Relaxed structures from a DFT study of Ti substituting for Al at the coincidence interface of Al3Sc(111) with O-terminated α-quartz SiO2(0001)

They can include metastable forms and reference structures, such as a clean host or a free molecule. Learned potentials proposed many of the starting structures, and made any amorphous part.

A periodic cell (Al59O48Sc20Si20Ti, net moment 2.4 μB), relaxed in r2SCAN with the first 24 atoms held:
148
Lattice="8.6688 5.0049 0 -8.6688 5.0049 0 -0.9895 0.6145 26.0755" pbc="T T T"
Si -1.861 3.516 21.544
Si -6.321 6.066 21.567
Si 2.376 6.011 21.687
Si -1.43 8.113 21.749
O 2.099 2.583 21.96
O -2.145 4.993 22.058
O 1.904 7.372 22.425
O -1.345 9.436 22.685
O -1.459 2.54 22.798
O 2.559 5.065 23.048
O -6.461 5.19 22.994
O -0.917 7.055 22.97
Al 2.22 3.282 23.623
Al -2.137 5.674 23.707
Al 2.312 8.431 23.849
Sc 6.624 5.895 24.072
Al -0.446 3.307 24.202
Sc 0.767 5.935 24.161
Al -0.732 8.459 24.285
Al -3.807 3.241 24.42
Al 3.835 5.717 24.376
Sc -4.898 5.806 24.434
Al -7.719 5.936 24.428
Al -3.647 8.241 24.405
Sc -1.068 3.614 0.394
Al 3.33 6.047 0.427
Sc 1.825 8.504 0.445
Al 0.351 1.082 0.511
Al 1.847 3.612 0.5
Al 0.372 6.06 0.5
Al -1.104 8.588 0.479
Al -3.954 3.564 0.644
Al -5.406 6.032 0.582
Al 6.188 6.041 0.576
Al -2.529 6.088 0.621
Sc 4.685 3.523 0.656
Al -1.054 1.909 2.866
Sc 1.828 1.906 2.88
Al -5.415 4.387 2.905
Al -2.494 4.38 2.907
Al 0.372 4.402 2.869
Al 3.248 4.409 2.905
Al 6.161 4.404 2.938
Al -3.954 6.883 2.942
Sc -1.06 6.92 2.883
Al 1.824 6.899 2.876
Sc 4.708 6.882 2.916
Al 0.385 9.414 2.872
Al 0.385 2.749 5.242
Al -6.842 5.242 5.244
Al 0.395 7.751 5.23
Al -2.499 2.746 5.268
Al 3.27 2.743 5.266
Sc -3.951 5.229 5.276
Al 4.72 5.242 5.289
Sc 7.608 5.249 5.252
Al -1.059 5.251 5.26
Sc 1.833 5.258 5.268
Al -2.507 7.737 5.274
Al 3.285 7.739 5.275
Al 0.36 1.057 7.611
Sc -1.044 3.586 7.616
Al 1.828 3.607 7.629
Al -5.396 6.063 7.594
Al 0.395 6.076 7.616
Al 6.16 6.083 7.639
Al -1.057 8.569 7.568
Sc 1.836 8.565 7.611
Al -3.924 3.593 7.713
Sc 4.7 3.577 7.665
Al -2.545 6.026 7.683
Al 3.293 6.087 7.67
Sc 1.841 1.938 9.873
Al 6.308 4.452 9.916
Sc -1.031 6.935 9.9
Al 0.376 9.43 9.93
Al -1.054 1.923 9.979
Al -5.371 4.394 9.963
Al -3.96 6.802 9.966
Al 0.401 4.445 10.089
Al 1.805 6.853 10.136
Sc 4.711 6.898 10.06
Ti -2.43 4.392 10.22
Al 3.231 4.428 10.221
Al -7.115 5.431 12.082
Al -2.548 7.546 12.125
Al 5.157 4.931 12.239
Al 2.395 7.985 12.442
Al 2.238 3.003 12.464
Al -0.095 6.711 12.543
Sc -4.255 4.87 12.575
Sc -1.012 2.048 12.841
O 0.655 3.333 13.31
O -8.572 5.353 13.348
O -3.367 6.532 13.415
O 5.747 6.179 13.531
O -4.818 3.016 13.558
O 0.988 7.894 13.679
O 3.21 3.115 13.945
O -0.457 5.633 13.869
Si 0.144 4.321 14.499
Si 4.601 6.897 14.465
Si 0.328 9.185 14.47
Si -4.356 7.156 14.552
O 3.547 5.786 14.981
O -1.025 3.281 15.068
O -5.029 5.766 15.109
O -1.047 8.648 15.108
O -7.445 4.851 15.644
O -3.403 2.617 15.747
O 1.204 4.675 15.656
O -3.488 7.833 15.717
Si 2.545 5.393 16.2
Si -6.082 5.44 16.298
Si -2.079 8.317 16.307
Si -2.021 3.162 16.371
O -2.183 4.626 17.005
O 2.192 6.784 16.959
O 6.296 4.684 17.097
O -5.467 4.264 17.201
O 3.209 4.34 17.228
O -6.279 6.783 17.183
O -1.492 7.172 17.286
O -1.449 2.112 17.457
Si 2.791 7.907 17.956
Si 2.802 3.049 18.122
Si -1.679 5.76 18.055
Si 6.999 5.666 18.161
O -0.246 5.334 18.649
O 4.136 7.348 18.637
O -0.25 10.024 18.56
O 1.521 3.425 19.019
O -4.604 7.72 19.073
O 1.687 8.258 19.071
O -2.783 5.868 19.225
O 6.044 5.78 19.466
Si 0.582 9.243 19.706
Si 0.464 4.387 19.758
Si 4.853 6.764 19.956
Si -3.763 6.796 20.117
O -0.649 3.467 20.461
O -0.39 8.258 20.534
O -7.395 5.394 20.578
O -3.197 2.937 20.835
O 1.18 5.38 20.822
O 3.744 5.989 20.845
O -4.821 5.884 20.946
O -2.867 7.729 21.11

A slab (Al59O48Sc20Si20Ti, net moment 2.7 μB), relaxed in r2SCAN with the first 24 atoms held:
148
Lattice="8.6688 5.0049 0 -8.6688 5.0049 0 0 0 38.53" pbc="T T F"
Si -1.861 3.516 15.063
Si -6.321 6.066 15.087
Si 2.376 6.011 15.206
Si -1.43 8.113 15.268
O 2.099 2.583 15.479
O -2.145 4.993 15.578
O 1.904 7.372 15.944
O 7.324 4.431 16.205
O -1.459 2.54 16.318
O -6.461 5.19 16.513
O -0.917 7.055 16.489
O 2.559 5.065 16.567
Al 2.22 3.282 17.142
Al -2.137 5.674 17.226
Al 2.312 8.431 17.369
Sc 6.624 5.895 17.591
Al -0.446 3.307 17.721
Sc 0.767 5.935 17.681
Al -0.732 8.459 17.805
Al 0.95 0.931 17.948
Al -3.807 3.241 17.94
Al 5.022 3.236 17.925
Al 3.835 5.717 17.895
Sc -4.898 5.806 17.953
O -3.623 6.89 6.498
O 5.615 6.52 6.592
O 0.32 4.587 6.686
O 1.129 9.075 6.746
O 3.016 3.187 7.558
O 6.411 5.555 7.611
O 1.833 8.016 7.743
Si -4.369 7.159 7.884
O 1.749 2.621 8.003
Si 0.68 3.915 8.087
Si 5.179 6.472 8.149
Si 0.674 9.012 8.296
O 3.817 5.803 8.624
O -4.994 5.879 8.665
O -0.739 8.432 8.749
O -0.551 3.216 8.882
O -3.35 7.869 8.943
O 1.304 5.028 9.096
O -3.139 2.672 9.157
O -7.522 5.138 9.35
Si 2.667 5.577 9.721
Si -2.022 8.302 9.71
Si -6.056 5.65 9.839
Si -1.786 3.174 9.89
O 2.303 6.989 10.437
O -2.106 4.619 10.539
O 6.356 4.72 10.456
O 2.458 1.958 10.776
O -5.456 4.48 10.8
O 3.226 4.531 10.847
O -1.648 7.219 10.863
O -1.449 2.135 11.102
Si 2.853 8.083 11.473
Si 6.972 5.641 11.628
Si -1.724 5.784 11.573
Si 2.835 3.216 11.694
O 8.357 4.976 12.12
O 4.175 7.496 12.188
O -0.291 5.449 12.254
O 1.541 3.552 12.599
O 1.724 8.306 12.619
O 4.067 2.843 12.694
O -2.841 5.86 12.759
O 5.951 5.703 12.912
Si 0.579 9.247 13.227
Si 0.431 4.46 13.298
Si 4.848 6.761 13.435
Si -3.779 6.827 13.635
O -0.648 3.489 14
O -7.425 5.407 14.133
O -0.358 8.246 14.097
O 3.714 5.997 14.336
O -3.177 2.854 14.414
O 1.112 5.4 14.446
O -4.817 5.903 14.5
O -2.872 7.712 14.687
Sc -2.07 4.224 19.993
Al 2.329 6.653 20.023
Sc 0.825 9.113 20.044
Al -0.65 1.693 20.106
Al 0.844 4.217 20.103
Al 6.563 4.192 20.079
Al -0.624 6.666 20.103
Al 2.266 1.636 20.181
Al -4.955 4.171 20.241
Al -3.533 6.699 20.224
Al 5.189 6.65 20.174
Sc 3.682 4.127 20.255
Al -2.067 2.51 22.466
Sc 0.821 2.511 22.489
Al 3.71 2.48 22.542
Al -6.419 4.991 22.504
Al -3.506 4.984 22.504
Al -0.634 5.009 22.458
Al 2.238 5.012 22.501
Al 5.156 5.012 22.532
Al 8.045 5.013 22.471
Sc -2.066 7.526 22.486
Al 0.812 7.502 22.471
Sc 3.693 7.482 22.514
Al 0.814 0.839 24.843
Sc 6.602 5.849 24.849
Sc 0.81 5.85 24.849
Al -0.625 8.347 24.847
Al -3.52 3.338 24.853
Al -0.623 3.345 24.856
Al 2.244 3.341 24.881
Al 5.155 3.338 24.867
Sc -4.97 5.83 24.871
Al -2.072 5.849 24.852
Al 3.699 5.847 24.883
Al 2.254 8.335 24.866
Al -0.623 1.689 27.213
Al 2.263 1.673 27.234
Al -4.968 4.167 27.22
Sc -2.081 4.174 27.181
Sc 3.713 4.169 27.222
Al 6.601 4.183 27.225
Al -3.519 6.675 27.224
Al -0.632 6.675 27.231
Al 5.158 6.673 27.222
Sc 0.815 9.192 27.205
Al 0.828 4.214 27.305
Al 2.236 6.641 27.308
Sc 0.807 2.446 29.626
Al -2.047 2.519 29.56
Al 3.7 2.527 29.593
Al -6.415 4.954 29.616
Al -3.429 5.006 29.564
Al 5.074 5.025 29.626
Al 8.066 4.989 29.589
Sc -2.098 7.538 29.581
Sc 3.76 7.551 29.606
Al -0.584 5.009 29.653
Al 0.786 7.445 29.652
Ti 2.22 5.007 29.78
Al 2.409 3.262 31.906
Sc -4.841 5.704 31.869
Sc 6.655 5.928 31.887
Al 2.148 8.201 31.895
Al -0.566 8.47 31.919
Al 5.097 3.458 31.99
Al 3.701 5.758 31.958
Al 0.952 0.677 32.055

A slab (Al59O48Sc20Si20Ti, net moment 3.6 μB), relaxed in r2SCAN with the first 24 atoms held:
148
Lattice="8.6688 5.0049 0 -8.6688 5.0049 0 0 0 38.53" pbc="T T F"
Si -1.861 3.516 15.063
Si -6.321 6.066 15.087
Si 2.376 6.011 15.206
Si -1.43 8.113 15.268
O 2.099 2.583 15.479
O -2.145 4.993 15.578
O 1.904 7.372 15.944
O 7.324 4.431 16.205
O -1.459 2.54 16.318
O -6.461 5.19 16.513
O -0.917 7.055 16.489
O 2.559 5.065 16.567
Al 2.22 3.282 17.142
Al -2.137 5.674 17.226
Al 2.312 8.431 17.369
Sc 6.624 5.895 17.591
Al -0.446 3.307 17.721
Sc 0.767 5.935 17.681
Al -0.732 8.459 17.805
Al 0.95 0.931 17.948
Al -3.807 3.241 17.94
Al 5.022 3.236 17.925
Al 3.835 5.717 17.895
Sc -4.898 5.806 17.953
O -3.621 6.888 6.499
O 5.614 6.522 6.591
O 0.32 4.588 6.687
O 1.133 9.071 6.748
O 3.017 3.184 7.554
O 6.411 5.555 7.608
O 1.835 8.014 7.747
Si -4.369 7.158 7.883
O 1.75 2.62 8.003
Si 0.681 3.916 8.087
Si 5.18 6.472 8.148
Si 0.675 9.01 8.298
O 3.819 5.802 8.624
O -4.993 5.879 8.666
O -0.74 8.432 8.749
O -0.549 3.215 8.884
O -3.351 7.869 8.942
O 1.305 5.028 9.096
O -3.137 2.671 9.157
O -7.522 5.137 9.351
Si 2.667 5.578 9.721
Si -2.022 8.302 9.71
Si -6.055 5.65 9.84
Si -1.784 3.174 9.891
O 2.304 6.99 10.437
O -2.106 4.619 10.539
O 6.356 4.72 10.456
O 2.458 1.958 10.776
O -5.456 4.481 10.801
O 3.226 4.532 10.847
O -1.649 7.219 10.862
O -1.449 2.135 11.103
Si 2.854 8.083 11.474
Si 6.972 5.641 11.628
Si -1.724 5.784 11.573
Si 2.835 3.217 11.694
O 8.357 4.976 12.12
O 4.176 7.495 12.188
O -0.291 5.449 12.254
O 1.541 3.553 12.599
O 1.725 8.306 12.62
O 4.067 2.843 12.694
O -2.841 5.861 12.759
O 5.951 5.702 12.912
Si 0.579 9.246 13.228
Si 0.431 4.46 13.298
Si 4.848 6.76 13.435
Si -3.779 6.828 13.635
O -0.648 3.489 14
O -7.425 5.407 14.133
O -0.358 8.246 14.097
O 3.714 5.997 14.337
O -3.177 2.853 14.414
O 1.112 5.4 14.446
O -4.818 5.903 14.499
O -2.872 7.713 14.687
Sc -2.07 4.223 19.993
Al 2.331 6.654 20.023
Sc 0.824 9.112 20.047
Al -0.65 1.692 20.107
Al 0.843 4.216 20.105
Al 6.562 4.191 20.08
Al -0.625 6.665 20.102
Al 2.266 1.635 20.181
Al -4.955 4.17 20.238
Al -3.534 6.696 20.223
Al 5.188 6.651 20.175
Sc 3.682 4.128 20.25
Al -2.069 2.506 22.466
Sc 0.823 2.503 22.491
Al 3.712 2.481 22.537
Al -6.419 4.987 22.503
Al -3.507 4.982 22.502
Al -0.635 5.003 22.46
Al 2.241 5.008 22.504
Al 5.152 5.007 22.534
Al 8.042 5.01 22.476
Sc -2.065 7.521 22.486
Al 0.812 7.497 22.476
Sc 3.696 7.483 22.513
Al -0.63 3.338 24.846
Al -0.627 8.342 24.84
Al 0.815 0.839 24.857
Al -3.527 3.337 24.858
Al 2.254 3.333 24.875
Al 5.155 3.334 24.868
Sc -4.965 5.836 24.862
Al -2.073 5.848 24.854
Sc 0.815 5.839 24.856
Al 3.702 5.839 24.873
Sc 6.594 5.844 24.859
Al 2.26 8.336 24.871
Al -0.645 1.667 27.226
Sc -2.069 4.166 27.178
Al 0.806 4.171 27.238
Sc 3.688 4.179 27.232
Al 6.578 4.168 27.226
Al -3.525 6.674 27.217
Al -0.643 6.664 27.239
Al 5.134 6.679 27.229
Sc 0.785 9.165 27.203
Al 2.275 1.637 27.276
Al -4.983 4.188 27.258
Al 2.241 6.677 27.259
Al -3.517 5.007 29.533
Al -2.067 2.547 29.584
Sc 0.773 2.498 29.587
Al 3.685 2.468 29.588
Al -0.646 5.031 29.648
Al 5.063 4.997 29.634
Al 8.064 5.014 29.612
Sc -2.127 7.541 29.595
Sc 3.733 7.494 29.632
Ti -6.413 4.952 29.667
Al 2.168 4.991 29.739
Al 0.765 7.478 29.691
Al 2.362 3.217 31.938
Sc -4.849 5.734 31.899
Sc 6.524 5.927 31.89
Al 2.102 8.238 31.921
Al -0.578 8.492 31.936
Al 0.85 0.751 32.003
Al 5.038 3.451 32.013
Al 3.55 5.759 31.972

A slab (Al59O48Sc20Si20Ti, net moment 3.4 μB), relaxed in r2SCAN with the first 24 atoms held:
148
Lattice="8.6688 5.0049 0 -8.6688 5.0049 0 0 0 38.53" pbc="T T F"
Si -1.861 3.516 15.063
Si -6.321 6.066 15.087
Si 2.376 6.011 15.206
Si -1.43 8.113 15.268
O 2.099 2.583 15.479
O -2.145 4.993 15.578
O 1.904 7.372 15.944
O 7.324 4.431 16.205
O -1.459 2.54 16.318
O -6.461 5.19 16.513
O -0.917 7.055 16.489
O 2.559 5.065 16.567
Al 2.22 3.282 17.142
Al -2.137 5.674 17.226
Al 2.312 8.431 17.369
Sc 6.624 5.895 17.591
Al -0.446 3.307 17.721
Sc 0.767 5.935 17.681
Al -0.732 8.459 17.805
Al 0.95 0.931 17.948
Al -3.807 3.241 17.94
Al 5.022 3.236 17.925
Al 3.835 5.717 17.895
Sc -4.898 5.806 17.953
O -3.621 6.888 6.5
O 5.615 6.521 6.591
O 0.319 4.586 6.686
O 1.129 9.075 6.746
O 3.017 3.186 7.556
O 6.412 5.556 7.61
O 1.833 8.017 7.742
Si -4.369 7.158 7.884
O 1.75 2.621 8.004
Si 0.68 3.916 8.086
Si 5.18 6.473 8.148
Si 0.674 9.012 8.296
O 3.819 5.803 8.624
O -4.994 5.879 8.666
O -0.74 8.432 8.749
O -0.55 3.216 8.883
O -3.351 7.869 8.943
O 1.306 5.029 9.094
O -3.138 2.673 9.156
O -7.522 5.138 9.35
Si 2.667 5.578 9.721
Si -2.022 8.302 9.71
Si -6.056 5.65 9.84
Si -1.785 3.175 9.89
O 2.304 6.989 10.436
O -2.106 4.62 10.54
O 6.356 4.72 10.456
O 2.458 1.958 10.776
O -5.456 4.481 10.801
O 3.226 4.532 10.847
O -1.648 7.22 10.863
O -1.449 2.135 11.102
Si 2.853 8.083 11.473
Si 6.972 5.642 11.628
Si -1.724 5.784 11.573
Si 2.835 3.217 11.694
O 8.357 4.976 12.121
O 4.175 7.496 12.188
O -0.291 5.449 12.254
O 1.541 3.553 12.6
O 1.724 8.306 12.619
O 4.067 2.843 12.693
O -2.841 5.861 12.759
O 5.951 5.703 12.912
Si 0.579 9.246 13.227
Si 0.431 4.46 13.298
Si 4.848 6.761 13.435
Si -3.779 6.828 13.635
O -0.648 3.488 14
O -7.425 5.407 14.133
O -0.359 8.246 14.097
O 3.714 5.997 14.337
O -3.177 2.854 14.414
O 1.112 5.399 14.446
O -4.818 5.903 14.5
O -2.872 7.713 14.687
Sc -2.071 4.219 20.002
Al 2.328 6.652 20.023
Sc 0.824 9.111 20.044
Al -0.65 1.69 20.105
Al 0.842 4.215 20.104
Al 6.562 4.189 20.079
Al -0.625 6.663 20.103
Al 2.264 1.635 20.181
Sc 3.679 4.126 20.249
Al -4.956 4.168 20.237
Al 5.187 6.649 20.172
Al -3.534 6.696 20.224
Al -2.07 2.503 22.468
Sc 0.816 2.507 22.49
Al 3.707 2.48 22.539
Al -6.422 4.986 22.5
Al -3.509 4.98 22.509
Al -0.635 5.003 22.465
Al 2.236 5.008 22.503
Al 5.151 5.005 22.529
Al 8.044 5.005 22.474
Sc -2.065 7.516 22.493
Al 0.811 7.497 22.474
Sc 3.694 7.481 22.506
Al 0.811 0.829 24.843
Sc 6.597 5.832 24.846
Al -3.52 3.334 24.855
Al -0.629 3.335 24.868
Al 2.24 3.335 24.875
Al 5.147 3.334 24.86
Sc -4.975 5.834 24.865
Al -2.074 5.844 24.872
Sc 0.808 5.84 24.862
Al 3.698 5.838 24.867
Al -0.628 8.335 24.852
Al 2.253 8.333 24.859
Al -0.633 1.66 27.206
Al 2.246 1.676 27.224
Al -4.976 4.177 27.219
Sc -2.086 4.167 27.219
Sc 3.696 4.176 27.22
Al 6.597 4.162 27.211
Al -3.532 6.681 27.207
Al 2.245 6.665 27.237
Al 5.146 6.664 27.215
Sc 0.816 9.171 27.21
Al 0.781 4.2 27.319
Al -0.625 6.637 27.313
Al -2.059 2.489 29.532
Al -3.527 5.033 29.534
Sc 0.811 2.413 29.598
Al 3.675 2.528 29.581
Al -6.423 4.932 29.615
Al 5.07 5.034 29.617
Al 8.044 4.972 29.577
Sc 3.708 7.514 29.558
Sc -2.158 7.56 29.586
Al 2.158 5.015 29.692
Al 0.769 7.427 29.687
Ti -0.715 4.961 29.845
Al 2.319 3.344 31.891
Sc -4.879 5.836 31.859
Al 3.611 5.799 31.926
Sc 6.626 5.922 31.857
Al 2.174 8.293 31.921
Al -0.601 8.393 31.883
Al 0.894 0.663 32.021
Al 5.038 3.5 32.024

A slab (Al59O48Sc20Si20Ti, net moment 1.1 μB), relaxed in r2SCAN with the first 24 atoms held:
148
Lattice="8.6688 5.0049 0 -8.6688 5.0049 0 0 0 38.53" pbc="T T F"
Si -1.861 3.516 15.063
Si -6.321 6.066 15.087
Si 2.376 6.011 15.206
Si -1.43 8.113 15.268
O 2.099 2.583 15.479
O -2.145 4.993 15.578
O 1.904 7.372 15.944
O 7.324 4.431 16.205
O -1.459 2.54 16.318
O -6.461 5.19 16.513
O -0.917 7.055 16.489
O 2.559 5.065 16.567
Al 2.22 3.282 17.142
Al -2.137 5.674 17.226
Al 2.312 8.431 17.369
Sc 6.624 5.895 17.591
Al -0.446 3.307 17.721
Sc 0.767 5.935 17.681
Al -0.732 8.459 17.805
Al 0.95 0.931 17.948
Al -3.807 3.241 17.94
Al 5.022 3.236 17.925
Al 3.835 5.717 17.895
Sc -4.898 5.806 17.953
O -3.621 6.886 6.5
O 5.613 6.52 6.591
O 0.32 4.587 6.688
O 1.13 9.073 6.747
O 3.015 3.182 7.551
O 6.411 5.555 7.609
O 1.833 8.016 7.745
Si -4.37 7.157 7.884
O 1.749 2.619 8.003
Si 0.68 3.915 8.088
Si 5.179 6.471 8.149
Si 0.673 9.011 8.296
O 3.819 5.8 8.625
O -4.994 5.878 8.666
O -0.741 8.432 8.749
O -0.55 3.215 8.884
O -3.353 7.87 8.942
O 1.306 5.026 9.097
O -3.138 2.671 9.157
O -7.523 5.138 9.35
Si 2.668 5.577 9.723
Si -2.024 8.302 9.71
Si -6.057 5.649 9.84
Si -1.786 3.174 9.89
O 2.304 6.988 10.438
O -2.107 4.619 10.539
O 6.355 4.72 10.456
O 2.457 1.958 10.776
O -5.457 4.48 10.801
O 3.227 4.53 10.848
O -1.651 7.219 10.862
O -1.45 2.135 11.103
Si 2.853 8.082 11.474
Si 6.971 5.641 11.628
Si -1.725 5.784 11.573
Si 2.834 3.215 11.694
O 8.357 4.976 12.12
O 4.176 7.496 12.188
O -0.291 5.449 12.253
O 1.541 3.552 12.6
O 1.724 8.306 12.619
O 4.067 2.841 12.694
O -2.841 5.86 12.759
O 5.951 5.702 12.912
Si 0.579 9.247 13.227
Si 0.431 4.461 13.298
Si 4.848 6.76 13.435
Si -3.778 6.827 13.636
O -0.648 3.489 14
O -7.425 5.407 14.133
O -0.359 8.246 14.097
O 3.714 5.997 14.337
O -3.177 2.853 14.414
O 1.112 5.4 14.445
O -4.817 5.902 14.501
O -2.872 7.712 14.687
Sc -2.069 4.224 19.995
Al 2.331 6.655 20.022
Sc 0.825 9.114 20.046
Al -0.651 1.692 20.105
Al 0.845 4.216 20.102
Al 6.564 4.192 20.08
Al -0.624 6.667 20.103
Al 2.266 1.638 20.178
Al -4.954 4.17 20.239
Al -3.532 6.698 20.224
Al 5.188 6.651 20.174
Sc 3.683 4.129 20.252
Al -2.068 2.507 22.465
Sc 0.822 2.508 22.482
Al 3.712 2.48 22.539
Al -6.418 4.99 22.503
Al -3.507 4.983 22.504
Al -0.633 5.008 22.458
Al 2.241 5.01 22.502
Al 5.155 5.01 22.532
Al 8.048 5.012 22.476
Sc -2.063 7.525 22.487
Al 0.814 7.502 22.474
Sc 3.695 7.482 22.513
Al 0.813 0.836 24.848
Al -0.627 3.34 24.843
Al -3.525 3.334 24.854
Al 2.253 3.338 24.87
Al 5.154 3.337 24.865
Sc -4.967 5.833 24.868
Sc 0.816 5.846 24.851
Al 3.702 5.841 24.88
Sc 6.596 5.841 24.855
Al -2.07 5.851 24.85
Al -0.621 8.347 24.854
Al 2.254 8.338 24.869
Al -0.631 1.681 27.214
Al 2.259 1.665 27.228
Al -4.972 4.171 27.223
Sc -2.076 4.176 27.165
Al 0.809 4.194 27.246
Sc 3.699 4.163 27.231
Al 6.595 4.18 27.229
Al -3.513 6.675 27.21
Al -0.625 6.668 27.239
Al 5.144 6.668 27.234
Sc 0.809 9.174 27.234
Al 2.253 6.666 27.261
Al -2.059 2.564 29.547
Al -3.466 5.011 29.532
Sc 0.811 2.49 29.566
Al 3.723 2.494 29.588
Al -6.446 4.963 29.63
Al -0.628 5.022 29.65
Al 8.024 5.049 29.592
Sc -2.096 7.535 29.583
Sc 3.713 7.536 29.62
Al 2.215 5.001 29.737
Al 5.048 5.035 29.678
Al 0.789 7.447 29.798
Al 2.432 3.259 31.924
Sc -4.806 5.74 31.855
Sc 6.55 6.024 31.895
Al -0.624 8.556 31.925
Al 0.908 0.795 31.985
Al 5.104 3.54 31.999
Ti 3.503 5.913 32.041
Al 2.136 8.421 32.01

A slab (Al59O48Sc20Si20Ti, net moment 0.5 μB), relaxed in r2SCAN with the first 24 atoms held:
148
Lattice="8.6688 5.0049 0 -8.6688 5.0049 0 0 0 38.53" pbc="T T F"
Si -1.861 3.516 15.063
Si -6.321 6.066 15.087
Si 2.376 6.011 15.206
Si -1.43 8.113 15.268
O 2.099 2.583 15.479
O -2.145 4.993 15.578
O 1.904 7.372 15.944
O 7.324 4.431 16.205
O -1.459 2.54 16.318
O -6.461 5.19 16.513
O -0.917 7.055 16.489
O 2.559 5.065 16.567
Al 2.22 3.282 17.142
Al -2.137 5.674 17.226
Al 2.312 8.431 17.369
Sc 6.624 5.895 17.591
Al -0.446 3.307 17.721
Sc 0.767 5.935 17.681
Al -0.732 8.459 17.805
Al 0.95 0.931 17.948
Al -3.807 3.241 17.94
Al 5.022 3.236 17.925
Al 3.835 5.717 17.895
Sc -4.898 5.806 17.953
O -3.623 6.89 6.498
O 5.615 6.52 6.592
O 0.32 4.587 6.686
O 1.129 9.075 6.746
O 3.016 3.187 7.558
O 6.411 5.555 7.611
O 1.833 8.016 7.743
Si -4.369 7.159 7.884
O 1.749 2.621 8.003
Si 0.68 3.915 8.087
Si 5.179 6.472 8.149
Si 0.674 9.012 8.296
O 3.817 5.803 8.624
O -4.994 5.879 8.665
O -0.739 8.432 8.749
O -0.551 3.216 8.882
O -3.35 7.869 8.943
O 1.304 5.028 9.096
O -3.139 2.672 9.157
O -7.522 5.138 9.35
Si 2.667 5.577 9.721
Si -2.022 8.302 9.71
Si -6.056 5.65 9.839
Si -1.786 3.174 9.89
O 2.303 6.989 10.437
O -2.106 4.619 10.539
O 6.356 4.72 10.456
O 2.458 1.958 10.776
O -5.456 4.48 10.8
O 3.226 4.531 10.847
O -1.648 7.219 10.863
O -1.449 2.135 11.102
Si 2.853 8.083 11.473
Si 6.972 5.641 11.628
Si -1.724 5.784 11.573
Si 2.835 3.216 11.694
O 8.357 4.976 12.12
O 4.175 7.496 12.188
O -0.291 5.449 12.254
O 1.541 3.552 12.599
O 1.724 8.306 12.619
O 4.067 2.843 12.694
O -2.841 5.86 12.759
O 5.951 5.703 12.912
Si 0.579 9.247 13.227
Si 0.431 4.46 13.298
Si 4.848 6.761 13.435
Si -3.779 6.827 13.635
O -0.648 3.489 14
O -7.425 5.407 14.133
O -0.358 8.246 14.097
O 3.714 5.997 14.336
O -3.177 2.854 14.414
O 1.112 5.4 14.446
O -4.817 5.903 14.5
O -2.872 7.712 14.687
Sc -2.07 4.224 19.993
Al 2.329 6.653 20.023
Sc 0.825 9.113 20.044
Al -0.65 1.693 20.106
Al 0.844 4.217 20.103
Al 6.563 4.192 20.079
Al -0.624 6.666 20.103
Al 2.266 1.636 20.181
Al -4.955 4.171 20.241
Al -3.533 6.699 20.224
Al 5.189 6.65 20.174
Sc 3.682 4.127 20.255
Al -2.067 2.51 22.466
Sc 0.821 2.511 22.489
Al 3.71 2.48 22.542
Al -6.419 4.991 22.504
Al -3.506 4.984 22.504
Al -0.634 5.009 22.458
Al 2.238 5.012 22.501
Al 5.156 5.012 22.532
Al 8.045 5.013 22.471
Sc -2.066 7.526 22.486
Al 0.812 7.502 22.471
Sc 3.693 7.482 22.514
Al 0.814 0.839 24.843
Sc 6.602 5.849 24.849
Sc 0.81 5.85 24.849
Al -0.625 8.347 24.847
Al -3.52 3.338 24.853
Al -0.623 3.345 24.856
Al 2.244 3.341 24.881
Al 5.155 3.338 24.867
Sc -4.97 5.83 24.871
Al -2.072 5.849 24.852
Al 3.699 5.847 24.883
Al 2.254 8.335 24.866
Al -0.623 1.689 27.213
Al 2.263 1.673 27.234
Al -4.968 4.167 27.22
Sc -2.081 4.174 27.181
Sc 3.713 4.169 27.222
Al 6.601 4.183 27.225
Al -3.519 6.675 27.224
Al -0.632 6.675 27.231
Al 5.158 6.673 27.222
Sc 0.815 9.192 27.205
Al 0.828 4.214 27.305
Al 2.236 6.641 27.308
Sc 0.807 2.446 29.626
Al -2.047 2.519 29.56
Al 3.7 2.527 29.593
Al -6.415 4.954 29.616
Al -3.429 5.006 29.564
Al 5.074 5.025 29.626
Al 8.066 4.989 29.589
Sc -2.098 7.538 29.581
Sc 3.76 7.551 29.606
Al -0.584 5.009 29.653
Al 0.786 7.445 29.652
Ti 2.22 5.007 29.78
Al 2.409 3.262 31.906
Sc -4.841 5.704 31.869
Sc 6.655 5.928 31.887
Al 2.148 8.201 31.895
Al -0.566 8.47 31.919
Al 5.097 3.458 31.99
Al 3.701 5.758 31.958
Al 0.952 0.677 32.055
